Relaxed structures from a DFT study of Se on Si's site at the extrinsic stacking fault on (111) in SiC (F-43m)

They can include metastable forms and reference structures, such as a clean host or a free molecule. Learned potentials proposed many of the starting structures, and made any amorphous part.

A guest at one site (C120SeSi119), relaxed in r2SCAN:
240
Lattice="9.2414 -5.3355 0 0 10.671 0 0 0 25.1666" pbc="T T T"
C 7.696 -2.667 1.876
C 3.076 0 1.876
C 6.156 0.001 1.875
C 9.237 0.001 1.876
C 1.536 2.668 1.876
C 4.617 2.668 1.876
C 7.698 2.668 1.877
C 3.077 5.335 1.876
C 6.157 5.336 1.877
C 9.238 5.336 1.876
C 1.537 8.003 1.877
C 4.617 8.003 1.877
Si 9.236 -3.556 2.503
Si 4.617 -0.889 2.503
Si 7.695 -0.888 2.503
Si 3.076 1.779 2.503
Si 6.157 1.778 2.503
Si 9.238 1.779 2.505
Si 1.535 4.447 2.503
Si 4.617 4.446 2.504
Si 7.699 4.447 2.503
Si 3.077 7.112 2.503
Si 6.157 7.114 2.505
Si 1.536 9.782 2.504
C 9.235 -3.555 4.387
C 1.537 -0.888 4.39
C 4.616 -0.889 4.389
C 7.693 -0.887 4.386
C 3.075 1.78 4.389
C 6.157 1.779 4.389
C 9.238 1.779 4.392
C 1.533 4.448 4.387
C 4.617 4.445 4.39
C 7.701 4.449 4.388
C 3.076 7.11 4.388
C 6.157 7.114 4.392
Si 7.698 -4.444 5.02
Si 6.156 -1.779 5.018
Si 9.233 -1.776 5.016
Si 1.532 0.894 5.015
Si 4.615 0.89 5.012
Si 7.697 0.89 5.018
Si 3.07 3.559 5.015
Si 6.163 3.559 5.01
Si 9.239 3.558 5.019
Si 1.535 6.223 5.02
Si 4.617 6.223 5.019
Si 3.078 8.886 5.01
C 7.699 -4.445 6.908
C 6.155 -1.78 6.904
C 9.231 -1.775 6.892
C 1.53 0.895 6.899
C 4.613 0.891 6.907
C 7.697 0.892 6.904
C 3.069 3.56 6.899
C 6.17 3.561 6.896
C 1.536 6.222 6.908
C 4.618 6.221 6.907
C 0 8.893 6.907
C 3.08 8.879 6.896
Si 9.24 -5.334 7.536
Si 7.7 -2.664 7.536
Si 3.059 -0.009 7.48
Si 6.164 -0.004 7.53
Si 9.236 -0.004 7.535
Si 4.616 2.688 7.48
Si 7.705 2.666 7.535
Si 3.077 5.332 7.536
Si 6.161 5.337 7.533
Si 1.537 7.999 7.533
Si 4.622 7.998 7.535
Si 1.529 2.672 7.556
C 3.052 -0.16 9.347
C 4.743 2.769 9.347
C 7.688 -2.673 9.424
C 6.173 -0.009 9.41
C 9.237 0.011 9.424
C 1.462 2.711 9.39
C 7.721 2.671 9.425
C 3.072 5.338 9.426
C 6.169 5.339 9.424
C 9.233 5.339 9.426
C 1.539 7.991 9.424
C 4.626 7.981 9.425
Si 7.71 -0.896 10.043
Si 0.014 1.795 10.04
Si 1.531 4.423 10.04
Si 6.166 -3.559 10.054
Si 4.648 -0.913 10.061
Si 6.193 1.763 10.061
Si 7.701 4.446 10.056
Si 4.618 4.495 10.056
Si 0.003 7.108 10.054
Si 3.079 7.111 10.056
Si 1.495 9.756 10.056
Se 3.543 1.509 10.225
C 9.236 -3.559 11.946
C 7.7 -0.89 11.945
C 1.538 4.449 11.946
C 1.54 -0.89 11.952
C 4.619 -0.905 11.957
C 6.171 1.785 11.957
C 4.619 4.444 11.952
C 7.702 4.446 11.953
C 0.002 7.114 11.952
C 3.079 7.11 11.953
C 6.16 7.109 11.952
C 3.08 1.777 12.091
Si 9.239 -5.331 12.577
Si 7.698 -2.668 12.572
Si 3.083 -0.049 12.628
Si 6.162 -0.003 12.575
Si 9.239 0 12.572
Si 1.501 2.688 12.58
Si 4.662 2.687 12.628
Si 7.712 2.671 12.583
Si 3.073 5.332 12.577
Si 6.165 5.336 12.578
Si 1.54 7.996 12.578
Si 4.621 7.989 12.583
C 7.7 -2.668 14.463
C 0 -0.001 14.466
C 3.079 -0.011 14.493
C 6.16 -0.001 14.464
C 9.24 -0.002 14.463
C 1.537 2.667 14.47
C 4.627 2.671 14.493
C 7.704 2.668 14.47
C 3.079 5.333 14.466
C 6.161 5.333 14.467
C 1.541 8.001 14.467
C 4.62 7.997 14.47
Si 7.701 -4.446 15.098
Si 6.16 -1.782 15.099
Si 9.237 -1.778 15.101
Si 1.534 0.889 15.105
Si 4.625 0.885 15.11
Si 7.702 0.888 15.099
Si 3.076 3.559 15.105
Si 6.171 3.561 15.113
Si 1.538 6.222 15.098
Si 4.62 6.22 15.101
Si 0.002 8.892 15.101
Si 3.08 8.879 15.113
C 6.159 -1.78 16.991
C 9.239 -1.779 16.993
C 1.538 0.889 16.995
C 4.62 0.887 16.997
C 7.7 0.888 16.991
C 3.078 3.556 16.995
C 6.163 3.557 16.999
C 1.539 6.223 16.991
C 4.62 6.222 16.993
C 7.7 6.224 16.991
C 0.001 8.892 16.993
C 3.08 8.887 16.999
Si 7.699 -2.669 17.618
Si 3.079 -0.002 17.621
Si 6.161 -0.002 17.62
Si 9.24 -0.001 17.618
Si 1.538 2.667 17.62
Si 4.62 2.667 17.621
Si 7.702 2.666 17.62
Si 3.079 5.334 17.619
Si 6.161 5.336 17.621
Si 9.24 5.334 17.619
Si 1.538 8 17.621
Si 4.621 8 17.62
C 7.699 -2.669 19.504
C 3.078 -0.001 19.505
C 6.16 -0.001 19.504
C 9.24 -0.001 19.504
C 1.538 2.667 19.504
C 4.619 2.667 19.505
C 7.7 2.666 19.505
C 3.079 5.335 19.504
C 6.16 5.335 19.505
C 9.239 5.334 19.504
C 1.538 8.001 19.505
C 4.62 8.002 19.505
Si 9.239 -3.558 20.132
Si 4.619 -0.89 20.132
Si 7.7 -0.89 20.132
Si 3.078 1.778 20.132
Si 6.159 1.777 20.132
Si 9.24 1.777 20.133
Si 1.538 4.446 20.132
Si 4.619 4.446 20.132
Si 7.699 4.445 20.133
Si 3.079 7.113 20.133
Si 6.16 7.113 20.133
Si 1.538 9.78 20.132
C 9.239 -3.558 22.017
C 4.618 -0.89 22.017
C 7.699 -0.89 22.017
C 3.078 1.778 22.017
C 6.158 1.778 22.017
C 9.239 1.778 22.018
C 1.538 4.446 22.017
C 4.618 4.446 22.018
C 7.699 4.445 22.018
C 3.078 7.113 22.018
C 6.159 7.113 22.018
C 1.538 9.781 22.018
Si 6.158 -1.779 22.645
Si 9.239 -1.779 22.645
Si 1.538 0.889 22.645
Si 4.618 0.889 22.644
Si 7.698 0.889 22.645
Si 3.078 3.556 22.645
Si 6.158 3.556 22.645
Si 9.239 3.556 22.645
Si 1.538 6.224 22.645
Si 4.618 6.224 22.645
Si 7.699 6.224 22.645
Si 3.078 8.892 22.645
C 6.157 -1.779 24.53
C 9.238 -1.779 24.53
C 1.537 0.889 24.53
C 4.617 0.889 24.53
C 7.698 0.889 24.53
C 3.077 3.557 24.53
C 6.158 3.557 24.531
C 9.238 3.557 24.531
C 1.537 6.224 24.531
C 4.618 6.224 24.531
C 7.698 6.225 24.531
C 3.077 8.892 24.531
Si 7.697 -2.668 25.158
Si 3.077 0 25.157
Si 6.157 0 25.157
Si 9.238 0 25.158
Si 1.537 2.668 25.157
Si 4.617 2.668 25.157
Si 7.698 2.668 25.158
Si 3.077 5.335 25.157
Si 6.158 5.335 25.158
Si 9.238 5.335 25.157
Si 1.537 8.003 25.158
Si 4.617 8.003 25.158

A guest at one site (C120SeSi119), relaxed in r2SCAN:
240
Lattice="9.2414 -5.3355 0 0 10.671 0 0 0 25.1666" pbc="T T T"
C 4.623 -2.667 1.875
C 7.703 -2.667 1.875
C 0.004 0.001 1.873
C 3.083 0.001 1.874
C 6.163 0.001 1.873
C 1.543 2.669 1.874
C 4.624 2.669 1.874
C 7.705 2.669 1.874
C 0.002 5.336 1.875
C 3.083 5.335 1.873
C 6.164 5.337 1.874
C 1.543 8.004 1.875
Si 6.163 -3.556 2.503
Si 1.543 -0.888 2.501
Si 4.623 -0.888 2.502
Si 7.702 -0.887 2.501
Si 0.003 1.779 2.501
Si 3.084 1.78 2.501
Si 6.165 1.78 2.501
Si 1.543 4.447 2.502
Si 4.625 4.448 2.501
Si 7.706 4.448 2.501
Si 0.002 7.115 2.503
Si 3.083 7.113 2.501
C 6.163 -3.556 4.39
C 1.544 -0.888 4.387
C 4.622 -0.888 4.388
C 7.7 -0.886 4.386
C 0.003 1.78 4.387
C 3.085 1.78 4.387
C 6.166 1.781 4.385
C 1.543 4.446 4.388
C 4.627 4.448 4.385
C 7.708 4.449 4.384
C 0.003 7.114 4.39
C 3.083 7.11 4.386
Si 7.704 -4.445 5.016
Si 6.162 -1.777 5.017
Si 9.238 -1.776 5.008
Si 1.544 0.891 5.01
Si 4.628 0.895 5.013
Si 7.703 0.892 5.017
Si 3.09 3.559 5.013
Si 6.168 3.561 5.014
Si 1.542 6.224 5.017
Si 4.624 6.224 5.017
Si 0.003 8.893 5.016
Si 3.082 8.887 5.008
C 7.704 -4.443 6.902
C 6.16 -1.777 6.905
C 9.231 -1.774 6.893
C 1.547 0.892 6.905
C 4.629 0.895 6.897
C 7.702 0.891 6.906
C 3.091 3.56 6.897
C 6.17 3.561 6.89
C 1.542 6.222 6.905
C 4.623 6.223 6.906
C 0.004 8.892 6.902
C 3.08 8.88 6.893
Si 7.697 -2.669 7.533
Si 3.101 -0.008 7.478
Si 6.161 0.002 7.534
Si 9.24 0.002 7.531
Si 1.544 2.688 7.478
Si 7.701 2.672 7.533
Si 3.083 5.333 7.534
Si 6.165 5.332 7.533
Si 9.238 5.333 7.527
Si 1.538 7.998 7.533
Si 4.623 8 7.531
Si 4.63 2.673 7.554
C 3.108 -0.159 9.345
C 1.417 2.77 9.345
C 7.68 -2.664 9.423
C 6.168 0.004 9.424
C 9.232 0.005 9.422
C 4.697 2.711 9.388
C 7.713 2.664 9.422
C 3.088 5.339 9.424
C 6.164 5.347 9.422
C 9.229 5.327 9.408
C 1.533 7.982 9.423
C 4.621 7.991 9.422
Si 6.146 1.795 10.038
Si 4.628 4.424 10.038
Si 7.691 4.44 10.041
Si 9.208 -3.571 10.059
Si 4.665 -0.914 10.054
Si 7.7 -0.889 10.054
Si 9.235 1.777 10.051
Si 1.541 4.496 10.054
Si 3.081 7.112 10.054
Si 6.157 7.108 10.051
Si 1.512 9.759 10.059
Se 2.617 1.51 10.223
C 4.62 -0.889 11.95
C 6.165 1.777 11.944
C 1.541 4.445 11.95
C 4.622 4.449 11.944
C 7.702 4.446 11.943
C 0 7.11 11.95
C 6.158 7.115 11.95
C 9.23 -3.55 11.955
C 7.699 -0.889 11.951
C 3.081 7.111 11.951
C 1.541 9.767 11.955
C 3.08 1.778 12.089
Si 7.69 -2.664 12.581
Si 3.077 -0.047 12.626
Si 6.162 0.006 12.575
Si 9.236 0.001 12.576
Si 1.498 2.688 12.626
Si 4.659 2.689 12.578
Si 7.703 2.668 12.57
Si 3.087 5.333 12.575
Si 6.163 5.336 12.57
Si 9.24 5.334 12.573
Si 1.539 7.99 12.581
Si 4.62 7.997 12.576
C 7.697 -2.666 14.468
C 0 -0.001 14.462
C 3.081 -0.01 14.491
C 6.16 0 14.464
C 9.24 -0.001 14.465
C 1.533 2.672 14.491
C 4.622 2.668 14.468
C 7.701 2.668 14.461
C 3.08 5.334 14.464
C 6.162 5.335 14.461
C 1.54 7.998 14.468
C 4.619 8.002 14.465
Si 6.158 -1.778 15.099
Si 9.23 -1.774 15.11
Si 1.535 0.885 15.108
Si 4.625 0.89 15.103
Si 7.7 0.891 15.096
Si 3.084 3.56 15.103
Si 6.165 3.558 15.099
Si 1.539 6.221 15.099
Si 4.622 6.222 15.096
Si 7.699 6.224 15.097
Si -0.001 8.89 15.096
Si 3.08 8.88 15.11
C 7.701 -4.447 16.989
C 6.159 -1.778 16.991
C 9.238 -1.778 16.997
C 1.539 0.888 16.995
C 4.621 0.889 16.993
C 7.701 0.889 16.989
C 3.081 3.557 16.993
C 6.162 3.557 16.991
C 1.54 6.222 16.991
C 4.621 6.224 16.989
C 0 8.892 16.989
C 3.08 8.888 16.997
Si 7.699 -2.669 17.618
Si 3.081 -0.002 17.618
Si 6.162 0 17.617
Si 9.24 0.001 17.619
Si 1.54 2.668 17.618
Si 4.622 2.668 17.618
Si 7.702 2.668 17.616
Si 3.081 5.335 17.617
Si 6.161 5.335 17.616
Si 9.24 5.334 17.618
Si 1.539 8.001 17.618
Si 4.621 8.001 17.619
C 4.622 -2.669 19.503
C 7.701 -2.668 19.503
C 0 -0.001 19.502
C 3.081 0 19.503
C 6.162 0 19.502
C 1.541 2.668 19.503
C 4.622 2.668 19.502
C 7.702 2.667 19.502
C 0 5.336 19.503
C 3.081 5.335 19.502
C 6.162 5.335 19.502
C 1.54 8.002 19.503
Si 6.162 -3.558 20.131
Si 1.541 -0.89 20.13
Si 4.622 -0.89 20.13
Si 7.702 -0.89 20.131
Si 0 1.778 20.13
Si 3.081 1.778 20.13
Si 6.162 1.778 20.13
Si 1.541 4.447 20.13
Si 4.622 4.446 20.13
Si 7.702 4.446 20.13
Si 0 7.114 20.131
Si 3.081 7.114 20.131
C 6.162 -3.557 22.016
C 1.542 -0.889 22.015
C 4.622 -0.889 22.015
C 7.702 -0.889 22.016
C 0.001 1.779 22.015
C 3.082 1.779 22.015
C 6.162 1.779 22.015
C 1.541 4.446 22.015
C 4.622 4.446 22.015
C 7.702 4.446 22.015
C 0.001 7.114 22.016
C 3.082 7.114 22.016
Si 7.703 -4.446 22.643
Si 3.082 -1.778 22.643
Si 6.162 -1.779 22.643
Si 1.542 0.89 22.642
Si 4.622 0.889 22.643
Si 7.702 0.889 22.643
Si 0.001 3.557 22.643
Si 3.082 3.557 22.643
Si 6.162 3.557 22.643
Si 1.541 6.225 22.643
Si 4.622 6.225 22.643
Si 0.001 8.893 22.643
C 7.703 -4.446 24.528
C 3.082 -1.778 24.528
C 6.163 -1.778 24.529
C 1.543 0.89 24.527
C 4.623 0.89 24.528
C 7.703 0.89 24.528
C 0.002 3.557 24.528
C 3.083 3.557 24.528
C 6.163 3.558 24.528
C 1.542 6.225 24.529
C 4.623 6.225 24.528
C 0.002 8.893 24.528
Si 4.623 -2.667 25.156
Si 7.703 -2.667 25.156
Si 0.003 0.001 25.155
Si 3.083 0.001 25.155
Si 6.163 0.001 25.155
Si 1.542 2.668 25.155
Si 4.623 2.668 25.155
Si 7.704 2.668 25.156
Si 0.002 5.336 25.156
Si 3.082 5.336 25.155
Si 6.163 5.336 25.156
Si 1.542 8.004 25.156

A guest at one site (C120SeSi119), relaxed in r2SCAN:
240
Lattice="9.2414 -5.3355 0 0 10.671 0 0 0 25.1666" pbc="T T T"
Si 0 5.349 0
C 4.621 -2.662 1.88
C 7.701 -2.661 1.882
C 0 0.007 1.881
C 3.081 0.006 1.881
C 6.161 0.006 1.88
C 1.54 2.674 1.882
C 4.62 2.674 1.88
C 7.701 2.675 1.882
C 0 5.344 1.884
C 3.08 5.342 1.88
C 6.16 5.342 1.881
C 1.54 8.01 1.882
Si 6.161 -3.551 2.509
Si 1.54 -0.883 2.509
Si 4.621 -0.884 2.508
Si 7.701 -0.883 2.509
Si 0 1.784 2.509
Si 3.08 1.784 2.509
Si 6.161 1.784 2.508
Si 1.54 4.453 2.509
Si 4.62 4.452 2.508
Si 7.701 4.453 2.509
Si 0 7.121 2.511
Si 3.08 7.12 2.508
C 6.161 -3.554 4.394
C 1.54 -0.886 4.394
C 4.621 -0.887 4.394
C 7.701 -0.886 4.395
C 0 1.781 4.395
C 3.08 1.781 4.394
C 6.161 1.781 4.394
C 1.54 4.45 4.395
C 4.62 4.449 4.394
C 7.701 4.45 4.394
C 0 7.118 4.396
C 3.08 7.117 4.394
Si 7.701 -4.444 5.022
Si 3.081 -1.776 5.022
Si 6.161 -1.776 5.021
Si 1.54 0.892 5.022
Si 4.621 0.891 5.022
Si 7.701 0.892 5.022
Si 0 3.559 5.022
Si 3.08 3.559 5.021
Si 6.161 3.56 5.022
Si 1.54 6.228 5.022
Si 4.621 6.227 5.022
Si 0 8.896 5.023
C 7.701 -4.447 6.908
C 3.081 -1.779 6.908
C 6.162 -1.78 6.907
C 1.54 0.889 6.908
C 4.62 0.888 6.907
C 7.701 0.889 6.908
C 0 3.556 6.908
C 3.079 3.556 6.907
C 6.16 3.557 6.908
C 1.54 6.225 6.908
C 4.621 6.224 6.907
C 0 8.893 6.908
Si 4.622 -2.669 7.534
Si 7.702 -2.669 7.536
Si 0 -0.001 7.535
Si 3.08 -0.001 7.535
Si 6.161 -0.002 7.533
Si 1.54 2.667 7.536
Si 4.62 2.667 7.534
Si 7.701 2.667 7.535
Si 0 5.334 7.534
Si 3.08 5.333 7.533
Si 6.161 5.335 7.535
Si 1.54 8.003 7.535
C 7.702 -2.672 9.423
C 3.08 -0.003 9.421
C 6.16 -0.006 9.418
C 1.539 2.664 9.423
C 4.619 2.664 9.418
C 7.7 2.664 9.42
C 0 5.331 9.419
C 3.081 5.329 9.418
C 6.161 5.332 9.421
C 1.541 8 9.42
C 4.622 8 9.418
C 0 10.668 9.42
Si 6.157 1.772 10.047
Si 3.084 7.107 10.047
Si 4.62 -0.894 10.052
Si 7.701 -0.893 10.053
Si 0 1.773 10.057
Si 3.08 1.775 10.053
Si 1.54 4.443 10.053
Si 4.621 4.441 10.052
Si 7.702 4.443 10.054
Si 0 7.109 10.05
Si 6.162 7.11 10.053
Si 1.539 9.779 10.054
C 4.618 -0.898 11.945
C 7.701 -0.894 11.945
C 3.078 1.773 11.946
C 6.152 1.766 11.932
C 1.54 4.442 11.945
C 4.623 4.438 11.945
C 7.702 4.44 11.946
C 0 7.108 11.938
C 3.089 7.101 11.932
C 6.163 7.109 11.946
C 1.539 9.776 11.946
C 0 1.768 11.953
Si 7.702 -2.671 12.57
Si 3.079 -0.007 12.569
Si 6.158 -0.008 12.57
Si 1.539 2.665 12.57
Si 4.621 2.659 12.569
Si 7.689 2.654 12.554
Si 0 5.333 12.572
Si 3.083 5.328 12.57
Si 6.162 5.328 12.569
Si 1.552 7.989 12.554
Si 4.62 7.994 12.569
Si 0 10.658 12.584
C 7.673 2.644 14.417
C 1.568 7.98 14.417
C 7.702 -2.67 14.458
C 3.08 -0.006 14.459
C 6.157 -0.013 14.455
C 1.539 2.666 14.458
C 4.619 2.658 14.457
C 0 5.332 14.46
C 3.084 5.323 14.455
C 6.161 5.33 14.459
C 4.622 7.993 14.457
C 0 10.641 14.495
Si 6.155 -1.785 15.09
Si 1.542 0.887 15.068
Si 4.622 0.88 15.087
Si 7.698 0.882 15.095
Si 6.166 3.545 15.079
Si 0 3.557 15.089
Si 3.086 3.55 15.09
Si 1.543 6.218 15.095
Si 4.619 6.216 15.087
Si 7.699 6.223 15.068
Si 0 8.787 15.066
Si 3.075 8.881 15.079
C 0 8.443 16.813
C 7.623 -4.352 16.978
C 6.134 -1.785 16.986
C 7.654 0.815 16.989
C 4.615 0.881 16.984
C 1.618 0.983 16.979
C 6.173 3.545 16.977
C 0 3.558 16.987
C 3.107 3.55 16.986
C 1.587 6.151 16.989
C 4.626 6.217 16.984
C 3.068 8.881 16.977
Si 7.685 -2.608 17.627
Si 3.101 -0.019 17.617
Si 6.135 -0.027 17.616
Se 0 0.06 17.65
Si 7.698 2.591 17.579
Si 1.556 2.727 17.627
Si 4.63 2.658 17.608
Si 0 5.337 17.603
Si 3.106 5.309 17.616
Si 6.14 5.316 17.617
Si 1.543 7.926 17.579
Si 4.612 7.993 17.608
C 4.618 -2.662 19.499
C 7.696 -2.642 19.511
C 3.078 0.007 19.501
C 6.152 0.007 19.506
C 1.545 2.694 19.511
C 4.623 2.674 19.499
C 7.705 2.677 19.486
C 0 5.347 19.499
C 3.089 5.343 19.506
C 6.163 5.343 19.501
C 1.536 8.013 19.486
C -0.001 0.073 19.629
Si 6.158 -3.544 20.131
Si 1.562 -0.893 20.143
Si 4.621 -0.885 20.134
Si 7.697 -0.865 20.136
Si 3.083 1.792 20.131
Si 6.162 1.787 20.126
Si 7.679 4.442 20.143
Si 1.544 4.471 20.136
Si 4.619 4.451 20.134
Si 0 7.126 20.124
Si 3.078 7.123 20.126
Si 0 1.851 20.172
C 6.161 -3.547 22.017
C 1.539 -0.879 22.022
C 4.618 -0.881 22.02
C 7.7 -0.873 22.023
C 0 1.811 22.045
C 3.08 1.788 22.017
C 6.161 1.79 22.016
C 1.541 4.462 22.023
C 4.622 4.455 22.02
C 7.702 4.457 22.022
C 0 7.125 22.015
C 3.08 7.125 22.016
Si 6.161 -1.767 22.647
Si 4.621 0.899 22.645
Si 7.701 0.903 22.648
Si 3.08 3.568 22.647
Si 1.54 6.239 22.648
Si 4.62 6.235 22.645
Si 0 8.899 22.648
Si 7.701 -4.43 22.65
Si 3.082 -1.771 22.65
Si 1.541 0.905 22.65
Si 0 3.584 22.664
Si 6.159 3.565 22.651
C 7.7 -4.437 24.535
C 3.08 -1.769 24.535
C 6.161 -1.77 24.533
C 1.541 0.899 24.535
C 4.621 0.898 24.532
C 7.701 0.901 24.534
C 0 3.573 24.544
C 3.08 3.566 24.533
C 6.161 3.566 24.535
C 1.54 6.236 24.534
C 4.62 6.234 24.532
C 0 8.902 24.534
Si 4.621 -2.66 25.161
Si 7.701 -2.657 25.164
Si 0 0.009 25.162
Si 3.081 0.009 25.162
Si 6.161 0.009 25.161
Si 1.54 2.678 25.164
Si 4.62 2.676 25.161
Si 7.701 2.677 25.163
Si 3.08 5.345 25.161
Si 6.16 5.344 25.162
Si 1.54 8.013 25.163

A guest at one site (C120SeSi119), relaxed in r2SCAN:
240
Lattice="9.2414 -5.3355 0 0 10.671 0 0 0 25.1666" pbc="T T T"
Si 4.618 2.666 -0.002
C 4.622 -2.668 1.882
C 7.702 -2.667 1.882
C 0 0 1.882
C 3.081 0 1.883
C 6.161 0 1.881
C 1.54 2.668 1.883
C 4.619 2.667 1.884
C 7.701 2.668 1.883
C 0.001 5.337 1.882
C 3.081 5.336 1.881
C 6.161 5.336 1.883
C 1.541 8.003 1.882
Si 6.162 -3.557 2.509
Si 1.541 -0.889 2.509
Si 4.621 -0.889 2.508
Si 7.702 -0.889 2.508
Si 0 1.779 2.509
Si 3.08 1.778 2.51
Si 6.161 1.779 2.509
Si 1.541 4.447 2.508
Si 4.621 4.446 2.509
Si 7.701 4.446 2.509
Si 0.001 7.115 2.509
Si 3.081 7.114 2.508
C 6.162 -3.557 4.395
C 1.541 -0.889 4.395
C 4.621 -0.889 4.395
C 7.702 -0.889 4.395
C 0 1.779 4.395
C 3.08 1.778 4.396
C 6.161 1.779 4.395
C 1.541 4.447 4.395
C 4.621 4.446 4.395
C 7.702 4.446 4.395
C 0.001 7.115 4.395
C 3.081 7.114 4.395
Si 7.702 -4.446 5.022
Si 3.081 -1.778 5.021
Si 6.162 -1.778 5.021
Si 1.54 0.889 5.022
Si 4.621 0.889 5.022
Si 7.702 0.89 5.021
Si 0.001 3.557 5.021
Si 3.081 3.557 5.022
Si 6.161 3.557 5.022
Si 1.541 6.225 5.021
Si 4.622 6.225 5.021
Si 0 8.893 5.022
C 7.702 -4.446 6.909
C 3.081 -1.778 6.908
C 6.162 -1.778 6.908
C 1.541 0.889 6.909
C 4.621 0.889 6.908
C 7.702 0.89 6.908
C 0.001 3.557 6.908
C 3.081 3.557 6.908
C 6.161 3.557 6.908
C 1.541 6.225 6.908
C 4.622 6.225 6.908
C 0.001 8.893 6.909
Si 4.622 -2.667 7.533
Si 7.702 -2.667 7.534
Si 0.001 0 7.535
Si 3.081 0 7.534
Si 6.161 0.001 7.533
Si 1.541 2.668 7.534
Si 4.621 2.668 7.534
Si 7.702 2.668 7.534
Si 0.001 5.336 7.533
Si 3.081 5.336 7.533
Si 6.162 5.336 7.534
Si 1.541 8.004 7.534
C 4.622 -2.667 9.418
C 7.702 -2.667 9.42
C 0.001 0 9.421
C 3.081 0 9.42
C 6.161 0.001 9.418
C 1.541 2.668 9.42
C 4.621 2.668 9.419
C 7.702 2.668 9.421
C 0.001 5.336 9.418
C 3.081 5.335 9.418
C 6.162 5.335 9.421
C 1.541 8.004 9.42
Si 7.702 -0.887 10.049
Si 3.083 7.114 10.049
Si 6.161 -3.556 10.05
Si 1.541 -0.888 10.052
Si 4.622 -0.889 10.051
Si 0.001 1.778 10.052
Si 3.081 1.779 10.052
Si 6.161 1.779 10.051
Si 1.541 4.447 10.051
Si 4.621 4.446 10.051
Si 7.703 4.447 10.053
Si 0.001 7.114 10.05
C 6.162 -3.556 11.942
C 1.541 -0.889 11.945
C 4.623 -0.89 11.941
C 7.702 -0.885 11.939
C 0.001 1.779 11.945
C 3.08 1.778 11.943
C 6.159 1.778 11.942
C 1.541 4.448 11.941
C 4.62 4.445 11.942
C 7.703 4.447 11.947
C 0.001 7.114 11.942
C 3.085 7.112 11.939
Si 4.622 -2.667 12.568
Si 7.702 -2.661 12.558
Si 0.004 0.002 12.574
Si 3.083 0 12.57
Si 6.161 0.001 12.568
Si 1.542 2.67 12.57
Si 4.618 2.666 12.569
Si 7.699 2.665 12.564
Si 0.001 5.337 12.568
Si 3.081 5.335 12.568
Si 6.158 5.335 12.564
Si 1.546 8 12.558
C 7.702 -2.658 14.441
C 3.084 -0.003 14.449
C 1.54 2.672 14.449
C 1.549 7.998 14.441
C 4.622 -2.668 14.456
C 0.005 0.003 14.472
C 6.161 0.001 14.454
C 4.618 2.666 14.454
C 7.7 2.665 14.451
C 0 5.337 14.456
C 3.081 5.335 14.454
C 6.158 5.336 14.451
Si 7.699 -4.433 15.042
Si 0.01 8.884 15.042
Si 3.084 -1.774 15.085
Si 6.161 -1.776 15.084
Si 1.559 0.9 15.118
Si 4.619 0.888 15.093
Si 7.7 0.884 15.091
Si 0.006 3.557 15.085
Si 3.078 3.556 15.093
Si 6.157 3.554 15.084
Si 1.542 6.223 15.084
Si 4.616 6.226 15.091
C 7.587 -4.362 16.926
C 0.016 8.752 16.926
C 3.088 -1.773 16.981
C 6.159 -1.778 16.982
C 1.631 0.942 16.951
C 4.637 0.885 16.987
C 7.696 0.87 16.985
C 0.009 3.561 16.981
C 3.085 3.573 16.986
C 6.153 3.552 16.973
C 1.539 6.223 16.982
C 4.602 6.229 16.985
Si 4.623 -2.667 17.611
Si 7.709 -2.62 17.615
Si 3.07 0.017 17.6
Si 6.159 -0.003 17.611
Si 7.667 2.64 17.626
Si 1.55 2.65 17.6
Si 4.613 2.664 17.605
Si 0.002 5.337 17.611
Si 3.077 5.336 17.611
Si 6.12 5.32 17.626
Si 1.586 7.986 17.615
Se 8.81 5.087 17.809
C 4.624 -2.664 19.499
C 7.709 -2.668 19.5
C 3.094 0.003 19.498
C 6.165 -0.004 19.501
C 1.549 2.677 19.498
C 4.624 2.67 19.5
C 7.703 2.652 19.513
C 0.005 5.337 19.499
C 3.08 5.341 19.501
C 6.148 5.345 19.513
C 1.544 8.01 19.5
C 0.028 0.016 19.679
Si 6.158 -3.554 20.134
Si 4.628 -0.888 20.127
Si 7.706 -0.882 20.132
Si 3.083 1.78 20.128
Si 6.159 1.771 20.136
Si 4.614 4.448 20.136
Si 7.669 4.428 20.147
Si 1.545 4.452 20.127
Si 0.001 7.11 20.134
Si 3.089 7.114 20.132
Si 1.594 -0.895 20.158
Si 0.022 1.828 20.158
C 6.163 -3.555 22.02
C 9.24 -3.55 22.034
C 4.622 -0.89 22.018
C 7.703 -0.887 22.019
C 3.08 1.778 22.018
C 6.158 1.777 22.022
C 1.54 4.448 22.018
C 4.618 4.444 22.022
C 7.689 4.439 22.037
C 0.003 7.115 22.02
C 3.083 7.114 22.019
C 1.545 9.777 22.034
Si 6.163 -1.777 22.647
Si 4.619 0.888 22.648
Si 7.701 0.891 22.646
Si 3.079 3.556 22.648
Si 1.542 6.226 22.647
Si 4.623 6.224 22.646
Si 3.087 -1.782 22.655
Si 1.543 0.891 22.651
Si 0 3.564 22.655
Si 6.154 3.553 22.658
Si 9.238 3.555 22.651
Si 7.698 6.223 22.651
C 7.701 -4.446 24.537
C 3.084 -1.78 24.539
C 6.162 -1.778 24.534
C 1.541 0.889 24.536
C 4.62 0.888 24.535
C 7.702 0.89 24.534
C 0.001 3.56 24.539
C 3.079 3.557 24.535
C 6.157 3.555 24.542
C 1.542 6.225 24.534
C 4.622 6.225 24.534
C 0 8.892 24.537
Si 4.623 -2.668 25.163
Si 7.702 -2.667 25.163
Si 0 0 25.163
Si 3.081 0 25.163
Si 6.161 0.001 25.161
Si 1.54 2.668 25.163
Si 7.7 2.668 25.163
Si 0.001 5.338 25.163
Si 3.081 5.335 25.161
Si 6.161 5.335 25.163
Si 1.541 8.003 25.163
